Computed properties of RhNiSi3Ge (P2/m)

This crystal was derived from RhNiSi4 (R-3m; itself a constructed crystal) by replacing 25% of the Si by Ge in an ordered pattern, then rearranging the Ge and Si atoms into a pattern of space group P2/m.

VASP relaxed the cell in r2SCAN, with PBE PAW potentials (Si, Ni, Ge_d, Rh_pv), a 500 eV cutoff, Gaussian smearing of 0.1 eV. That geometry also served for the hybrid HSE06 (VASP). A copy was also relaxed with PBEsol (GPAW).

Computing times, on virtual CPUs of a shared Intel Xeon server
Method | k-points | One run
r2SCAN (VASP) | 8×5×5 | not given
r2SCAN (GPAW) | 8×5×5 | 5.7 min on 8 CPUs
PBEsol (GPAW) | 8×5×5 | 2.8 min on 8 CPUs
HSE06 (VASP) | 8×6×6 | not given
PBEsol+DMFT (w2dynamics) | 8×6×6 | not given
One run is the wall time to compute the 12-atom cell from scratch, at fixed geometry with those k-points, plus any analysis of its bands, orbitals and charges, which differs between methods. HSE06 (VASP) takes its exact exchange from every second k-point along each axis. DMFT's k-points and times are for primitive cells, which can have fewer atoms, and one run covers its bands and all the iterations of its loop.

The properties listed below are for a state with no moment on Ni. HSE06 tends to make a metal's bands too wide and its moments too large, so a GGA is often nearer to measurement. The density of states is a broadened average over interpolated bands, and can be 20% or more from the value at the Fermi level itself. The k-mesh alone can make changes of about 3% in the density of states, so its trend here is hardly resolved. A review of the runs doubts the density of states, as the average over energy may be far from the value at the Fermi level itself, and can even change the other way.

data_RhNiSi3Ge
_symmetry_space_group_name_H-M 'P2/m'
_symmetry_Int_Tables_number 10
_cell_length_a 6.79
_cell_length_b 3.941
_cell_length_c 6.878
_cell_angle_alpha 90
_cell_angle_beta 109.05
_cell_angle_gamma 90
loop_
_atom_site_label
_atom_site_fract_x
_atom_site_fract_y
_atom_site_fract_z
Ge1 0.3795 0 0.1398
Si1 0.1183 0.5 0.8615
Si2 0.3698 0.5 0.6165
Si3 0.1231 0 0.3806
Ni1 0.5 0 0.5
Ni2 0 0.5 0.5
Rh1 0.5 0.5 0
Rh2 0 0 0

Formation energy (eV/atom): r2SCAN gives −0.338, PBEsol gives −0.419
Volume per atom (Å³): r2SCAN gives 14.50, PBEsol gives 14.54
Density of states within 0.4 eV of E_F (states/eV per atom): r2SCAN gives 0.23, HSE06 gives 0.18, PBEsol gives 0.27

It has no band gap in r2SCAN. It has none in HSE06 either. Dynamical mean-field theory (PBEsol+DMFT in w2dynamics; U = 8.5 eV and J = 0.93 eV on Ni d; U = 4.5 eV and J = 0.67 eV on Rh d) describes the paramagnet at 600 K. Such results depend on U and J. The paramagnet is a Fermi liquid. It has a mass enhancement of 1.0 and no large unscreened d moment.

At 0 K, the machine-learned potential PET-OMat-S finds no imaginary vibration in a supercell of 48 atoms. In r2SCAN another ordering, of space group P21/m, lies 14 meV/atom lower.